Crystal record: K4LiAg3Ti2S8 (P1)

This crystal was modelled from K2Ag2TiS4 (C222; itself a constructed crystal) by rearranging the Ti and Ag atoms into a pattern of space group P1, then replacing 25% of the Ag by Li in an ordered pattern.

r2SCAN: meta-GGA DFT (VASP), gave the structure
HSE06: hybrid DFT (VASP), at the r2SCAN geometry
PBEsol: plane-wave DFT (VASP), relaxed for itself

Computing times, on virtual CPUs of a shared Intel Xeon server
Method | k-points | One run
r2SCAN (VASP) | 3×3×3 | 6.2 min on 6 CPUs
PBEsol (VASP) | 3×3×3 | 6.2 min on 2 CPUs
HSE06 (VASP) | 2×2×2 | 5.2 min on 16 CPUs
One run is the wall time to compute the 18-atom cell from scratch, at fixed geometry with those k-points, plus any analysis of its bands, orbitals and charges, which differs between methods.

The formation energy's elemental references include the S8 molecule. Optical values are for the mean permittivity over polarisations, from direct transitions, broadened by 0.1 eV or more, and lack excitons, local fields and phonons. They have a k-mesh of their own (4×4×4), which can leave them a few per cent off. For HSE06 they come from the transitions of r2SCAN, all moved by the difference between the direct gaps, which can jump by a few tenths of an eV where that gap changes its k-point or its bands. The onset of absorption is not the band gap. In tests on known crystals, it was typically 23% too low in PBEsol and 8% too low in r2SCAN, but 9% too high with the hybrid HSE06.

The crystal is triclinic (P1). Its primitive cell in POSCAR format:
K4LiAg3Ti2S8
1.0
2.9977 -6.6065 -0.0475
5.9785 0.026 5.7862
-5.8594 0.0982 5.6615
S K Ti Li Ag
8 4 2 1 3
Direct
0.1666 0.7345 0.0417
0.2302 0.1923 0.5885
0.7387 0.5861 0.1955
0.8061 0.0789 0.7099
0.812 0.5205 0.6976
0.791 0.0515 0.1749
0.1978 0.1787 0.0368
0.2561 0.683 0.5361
0.4809 0.4155 0.8648
0.5195 0.8612 0.3947
0.499 0.3955 0.3524
0.4955 0.8532 0.878
0.0126 0.2575 0.7419
0.9876 0.0003 0.0065
0.9874 0.7436 0.2558
0.0211 0.4997 0.4842
0.9599 0.4761 0.0243
0.0379 0.9718 0.5164

Its r2SCAN energy of mixing from K2Ag2TiS4 and K2Li2TiS4 in the P1 structure is −5 meV/atom.

Method | Band gap (eV) | Formation energy (eV/atom) | Volume per atom (Å³) | Onset of strong absorption (10 per μm), in eV
r2SCAN | 0.41 | −1.159 | 24.79 | 2.28
HSE06 | 1.15 | n/a | n/a | 2.90
PBEsol | 0.21 | −0.993 | 23.69 | 2.02

In r2SCAN the gap is direct in this ordered cell; the valence edge is mainly S p and Ag d; the conduction edge is mainly Ti d.